Relaxed surfaces of Co2GaGe2 (P-3m1)

Miller indices refer to the conventional cell with roughly a = 4.1 Å, c = 4.8 Å. A slab's termination, or an adsorbate's site, needn't be the most stable one. Unless it was free, the lattice is the bulk crystal's, which may come from another functional.

A (0001) slab (4 Co, 2 Ga and 4 Ge atoms), relaxed in r2SCAN:
10
Lattice="4.0533 0 0 -2.0267 3.5103 0 0 0 22.0234" pbc="T T F"
Ge 0 2.34 7.038
Co 2.027 1.17 7.886
Ga 0 0 8.554
Co 0 2.34 9.422
Ge 2.027 1.17 10.25
Ge 0 2.34 11.774
Co 2.027 1.17 12.601
Ga 0 0 13.469
Co 0 2.34 14.137
Ge 2.027 1.17 14.985

A (0001) slab with H added as an adsorbate (12 Co, 6 Ga, 12 Ge and 1 H atoms), relaxed in r2SCAN with the first 15 atoms held:
31
Lattice="0 7.0206 0 -6.08 3.5103 0 0 0 22.0234" pbc="T T F"
Ge -4.053 2.34 5.788
Ge 0 2.34 5.788
Ge -2.027 5.85 5.788
Co -2.027 1.17 6.636
Co -4.053 4.68 6.636
Co 0 4.68 6.636
Ga 0 0 7.304
Ga -2.027 3.51 7.304
Ga -4.053 7.021 7.304
Co -4.053 2.34 8.172
Co 0 2.34 8.172
Co -2.027 5.85 8.172
Ge -2.027 1.17 9
Ge -4.053 4.68 9
Ge 0 4.68 9
Ge 0 2.359 10.522
Ge -2.033 5.846 10.52
Ge -4.047 9.356 10.52
Co -2.007 1.179 11.349
Co -4.073 4.689 11.349
Co 0 4.67 11.378
Ga 0 0.01 12.121
Ga -2.017 3.506 12.196
Ga -4.063 7.017 12.196
Co 0 2.303 12.944
Co -2.033 5.841 12.885
Co -4.047 9.351 12.885
Ge -4.032 4.64 13.719
Ge -2.048 8.15 13.719
Ge 0 4.823 13.774
H 0 3.057 14.314

A (0001) slab with CO added as an adsorbate (1 C, 12 Co, 6 Ga, 12 Ge and 1 O atoms), relaxed in r2SCAN with the first 15 atoms held:
32
Lattice="0 7.0206 0 -6.08 3.5103 0 0 0 22.0234" pbc="T T F"
Ge -4.053 2.34 5.788
Ge 0 2.34 5.788
Ge -2.027 5.85 5.788
Co -2.027 1.17 6.636
Co -4.053 4.68 6.636
Co 0 4.68 6.636
Ga 0 0 7.304
Ga -2.027 3.51 7.304
Ga -4.053 7.021 7.304
Co -4.053 2.34 8.172
Co 0 2.34 8.172
Co -2.027 5.85 8.172
Ge -2.027 1.17 9
Ge -4.053 4.68 9
Ge 0 4.68 9
Ge -4.051 2.341 10.502
Ge -6.078 5.852 10.526
Ge -2.025 5.852 10.502
Co -1.979 1.197 11.37
Co -4.097 4.708 11.37
Co -6.077 8.14 11.37
Ga -1.988 3.491 12.181
Ga -6.078 3.554 12.182
Ga -4.088 7.001 12.183
Co -4.051 2.342 12.803
Co -2.024 5.851 12.803
Co -6.078 5.852 13.071
Ge -3.856 4.569 13.766
Ge -2.218 8.08 13.766
Ge -6.079 8.418 13.766
C -6.074 5.855 14.814
O -6.072 5.857 15.969

A (11-20) slab (10 Co, 5 Ga and 10 Ge atoms), relaxed in r2SCAN:
25
Lattice="4.7177 0 0 0 7.0206 0 0 0 22.1266" pbc="T T F"
Ga 0 0 6.92
Ge 1.651 2.393 6.916
Ge 3.067 4.628 6.916
Co 4.032 2.326 7.098
Co 0.686 4.695 7.098
Ge 3.069 1.169 8.984
Ga 0 3.51 9.043
Ge 1.649 5.851 8.984
Co 0.724 1.154 9.101
Co 3.994 5.867 9.101
Ga 0 0 11.063
Ge 1.655 2.314 11.063
Co 3.987 2.375 11.063
Co 0.731 4.645 11.063
Ge 3.063 4.707 11.063
Co 0.724 1.154 13.025
Co 3.994 5.867 13.025
Ge 3.069 1.169 13.142
Ga 0 3.51 13.084
Ge 1.649 5.851 13.142
Co 4.032 2.326 15.029
Co 0.686 4.695 15.029
Ga 0 0 15.207
Ge 1.651 2.393 15.21
Ge 3.067 4.628 15.21

A (11-20) slab with H added as an adsorbate (20 Co, 10 Ga, 20 Ge and 1 H atoms), relaxed in r2SCAN with the first 30 atoms held:
51
Lattice="4.7177 7.0206 0 -4.7177 7.0206 0 0 0 22.1266" pbc="T T F"
Ga 0 0 5.67
Ge -1.651 4.628 5.666
Ge 3.067 4.628 5.666
Ga 0 7.021 5.67
Ge -3.067 9.413 5.666
Ge 1.651 9.413 5.666
Co -0.686 2.326 5.848
Co 0.686 4.695 5.848
Co -0.686 9.347 5.848
Co 0.686 11.715 5.848
Ge -3.069 5.851 7.734
Ge 1.649 5.851 7.734
Ge -1.649 8.19 7.734
Ge 3.069 8.19 7.734
Ga 0 3.51 7.793
Ga 0 10.531 7.793
Co 0.724 1.154 7.851
Co -0.724 5.867 7.851
Co 0.724 8.175 7.851
Co -0.724 12.887 7.851
Ga 0 0 9.813
Co -0.731 2.375 9.813
Co 0.731 4.645 9.813
Ge -1.655 4.707 9.813
Ge 3.063 4.707 9.813
Ga 0 7.021 9.813
Ge -3.063 9.334 9.813
Ge 1.655 9.334 9.813
Co -0.731 9.396 9.813
Co 0.731 11.666 9.813
Co 0.722 1.168 11.801
Ga 0 3.51 11.837
Ge -3.096 5.869 11.841
Co -0.722 5.852 11.801
Ge -1.621 8.172 11.841
Co 0.734 8.175 11.795
Ga 0 10.531 11.831
Co -0.734 12.886 11.795
Ge 1.647 5.848 11.911
Ge 3.07 8.193 11.911
Co -0.609 2.353 13.835
Co 0.609 4.668 13.835
Co -0.653 9.354 13.778
Co 0.653 11.708 13.778
Ge -1.713 4.768 13.866
Ge -3.005 9.273 13.866
Ge 3.03 4.587 14.009
Ga 0.034 7.037 13.985
Ga 4.683 7.004 13.985
Ge 1.688 9.454 14.009
H 0 3.51 14.892

A (11-20) slab with H added as an adsorbate (20 Co, 10 Ga, 20 Ge and 1 H atoms), relaxed in r2SCAN with the first 30 atoms held:
51
Lattice="4.7177 7.0206 0 -4.7177 7.0206 0 0 0 22.1266" pbc="T T F"
Ga 0 0 5.67
Ge -1.651 4.628 5.666
Ge 3.067 4.628 5.666
Ga 0 7.021 5.67
Ge -3.067 9.413 5.666
Ge 1.651 9.413 5.666
Co -0.686 2.326 5.848
Co 0.686 4.695 5.848
Co -0.686 9.347 5.848
Co 0.686 11.715 5.848
Ge -3.069 5.851 7.734
Ge 1.649 5.851 7.734
Ge -1.649 8.19 7.734
Ge 3.069 8.19 7.734
Ga 0 3.51 7.793
Ga 0 10.531 7.793
Co 0.724 1.154 7.851
Co -0.724 5.867 7.851
Co 0.724 8.175 7.851
Co -0.724 12.887 7.851
Ga 0 0 9.813
Co -0.731 2.375 9.813
Co 0.731 4.645 9.813
Ge -1.655 4.707 9.813
Ge 3.063 4.707 9.813
Ga 0 7.021 9.813
Ge -3.063 9.334 9.813
Ge 1.655 9.334 9.813
Co -0.731 9.396 9.813
Co 0.731 11.666 9.813
Co 0.721 1.147 11.785
Ga 0.032 3.506 11.827
Co -0.732 5.861 11.794
Co 0.716 8.177 11.783
Ga 0.014 10.547 11.84
Co -0.722 12.894 11.804
Ge -3.074 5.866 11.86
Ge 1.648 5.865 11.881
Ge -1.648 8.211 11.906
Ge 3.059 8.222 11.881
Co -0.683 2.332 13.784
Co 0.698 4.703 13.78
Co -0.662 9.389 13.787
Ge -1.619 4.6 13.882
Ge 3.068 4.628 13.94
Ga 4.674 7.059 13.925
Co 0.721 11.779 13.867
Ga 0.029 7.035 13.951
Ge -3.066 9.432 13.993
Ge 1.659 9.428 14.026
H -3.693 5.89 14.881

A (11-20) slab with CO added as an adsorbate (1 C, 20 Co, 10 Ga, 20 Ge and 1 O atoms), relaxed in r2SCAN with the first 30 atoms held:
52
Lattice="4.7177 7.0206 0 -4.7177 7.0206 0 0 0 22.1266" pbc="T T F"
Ga 0 0 5.67
Ge -1.651 4.628 5.666
Ge 3.067 4.628 5.666
Ga 0 7.021 5.67
Ge -3.067 9.413 5.666
Ge 1.651 9.413 5.666
Co -0.686 2.326 5.848
Co 0.686 4.695 5.848
Co -0.686 9.347 5.848
Co 0.686 11.715 5.848
Ge -3.069 5.851 7.734
Ge 1.649 5.851 7.734
Ge -1.649 8.19 7.734
Ge 3.069 8.19 7.734
Ga 0 3.51 7.793
Ga 0 10.531 7.793
Co 0.724 1.154 7.851
Co -0.724 5.867 7.851
Co 0.724 8.175 7.851
Co -0.724 12.887 7.851
Ga 0 0 9.813
Co -0.731 2.375 9.813
Co 0.731 4.645 9.813
Ge -1.655 4.707 9.813
Ge 3.063 4.707 9.813
Ga 0 7.021 9.813
Ge -3.063 9.334 9.813
Ge 1.655 9.334 9.813
Co -0.731 9.396 9.813
Co 0.731 11.666 9.813
Co 0.726 1.175 11.791
Co 0.714 8.182 11.773
Ga 0.037 10.535 11.821
Co -0.729 12.889 11.792
Ga 0.013 3.528 11.872
Co -0.691 5.838 11.857
Ge -3.075 5.883 11.871
Ge 1.647 5.895 11.852
Ge -1.644 8.214 11.867
Ge 3.062 8.223 11.913
Co -0.707 2.325 13.79
Ge 3.057 4.636 13.832
Co -0.713 9.405 13.772
Co 0.674 11.729 13.781
Ge -1.694 4.664 13.869
Ga -0.025 7.112 13.935
Ge -3.082 9.344 13.931
Ga 4.706 7.019 13.97
Co 0.628 4.804 14.054
Ge 1.626 9.454 14.061
C 0.786 4.859 15.773
O 0.896 4.885 16.916

A (0001) slab (6 Co, 3 Ga and 6 Ge atoms), relaxed in r2SCAN:
15
Lattice="4.0533 0 0 -2.0267 3.5103 0 0 0 26.7412" pbc="T T F"
Ge 0 2.34 7.013
Co 2.027 1.17 7.865
Ga 0 0 8.546
Co 0 2.34 9.396
Ge 2.027 1.17 10.265
Ge 0 2.34 11.727
Co 2.027 1.17 12.66
Ga 0 0 13.371
Co 0 2.34 14.081
Ge 2.027 1.17 15.015
Ge 0 2.34 16.476
Co 2.027 1.17 17.345
Ga 0 0 18.196
Co 0 2.34 18.876
Ge 2.027 1.17 19.728

A (11-20) slab (12 Co, 6 Ga and 12 Ge atoms), relaxed in r2SCAN:
30
Lattice="4.7177 0 0 0 7.0206 0 0 0 24.1533" pbc="T T F"
Ga 0 0 6.916
Ge 1.654 2.389 6.923
Ge 3.064 4.632 6.923
Co 4.033 2.331 7.094
Co 0.685 4.69 7.094
Ge 3.077 1.168 8.979
Ga 0 3.51 9.046
Ge 1.641 5.853 8.979
Co 0.731 1.151 9.098
Co 3.987 5.87 9.098
Ga 0 0 11.075
Ge 1.657 2.323 11.054
Co 4.003 2.351 11.065
Co 0.714 4.67 11.065
Ge 3.061 4.697 11.054
Co 0.714 1.159 13.088
Ge 3.061 1.187 13.099
Ga 0 3.51 13.079
Ge 1.657 5.834 13.099
Co 4.003 5.861 13.088
Ga 0 0 15.107
Co 3.987 2.359 15.055
Co 0.731 4.661 15.055
Ge 1.641 2.342 15.174
Ge 3.077 4.678 15.174
Co 0.685 1.18 17.059
Co 4.033 5.841 17.059
Ge 3.064 1.122 17.23
Ga 0 3.51 17.237
Ge 1.654 5.899 17.23

A (10-10) slab (16 Co, 8 Ga and 16 Ge atoms), relaxed in r2SCAN:
40
Lattice="4.7177 0 0 0 8.1066 0 0 0 28.0611" pbc="T T F"
Ga 0.441 0 7.066
Ge 3.155 2.036 8.148
Ge 3.155 6.071 8.148
Co 0.789 1.973 8.267
Co 0.789 6.133 8.267
Ge 1.673 4.053 9.139
Co 4.054 4.053 9.297
Ge 1.712 0 9.443
Co 4.035 0 9.419
Ga 0.012 2.035 10.529
Ga 0.012 6.072 10.529
Ge 3.069 4.053 11.57
Co 0.751 0 11.724
Ge 3.103 0 11.732
Co 0.713 4.053 11.707
Co 4.01 2.016 12.857
Ge 1.657 2.055 12.861
Ge 1.657 6.052 12.861
Co 4.01 6.091 12.857
Ga 4.677 4.053 14.008
Ga 0.041 0 14.053
Co 0.708 2.037 15.204
Ge 3.061 1.999 15.2
Co 0.708 6.069 15.204
Ge 3.061 6.108 15.2
Ge 1.615 4.053 16.329
Co 3.967 4.053 16.338
Co 4.005 0 16.355
Ge 1.649 0 16.491
Ga 4.706 2.019 17.532
Ga 4.706 6.088 17.532
Co 0.683 4.053 18.642
Ge 3.005 4.053 18.618
Co 0.664 0 18.764
Ge 3.045 0 18.922
Co 3.929 2.08 19.794
Co 3.929 6.026 19.794
Ge 1.563 2.017 19.913
Ge 1.563 6.089 19.913
Ga 4.277 4.053 20.995

A (01-11) slab (12 Co, 6 Ga and 12 Ge atoms), relaxed in r2SCAN:
30
Lattice="4.0533 0 0 -2.0267 5.8804 0 0 0 29.8947" pbc="T T F"
Ge 2.027 3.361 7.188
Co 0 4.66 7.585
Ga 0 0.153 7.686
Co 2.027 1.298 8.4
Ge 0 2.706 8.817
Ge 0 5.296 9.855
Co 0 0.829 10.247
Ga 2.027 2.101 10.716
Co 0 3.374 11.246
Ge 2.027 4.802 11.606
Ge 0 1.47 12.641
Co 2.027 2.918 13.031
Ga 0 4.19 13.552
Co 2.027 5.464 14.047
Ge 2.027 1.026 14.433
Ge 2.027 3.571 15.462
Co 0 5.013 15.847
Ga 0 0.407 16.343
Co 2.027 1.678 16.864
Ge 0 3.127 17.254
Ge 0 5.675 18.289
Co 0 1.222 18.648
Ga 2.027 2.496 19.179
Co 0 3.767 19.648
Ge 2.027 5.181 20.04
Ge 0 1.89 21.078
Co 2.027 3.299 21.495
Ga 0 4.444 22.209
Co 2.027 5.817 22.31
Ge 2.027 1.236 22.707
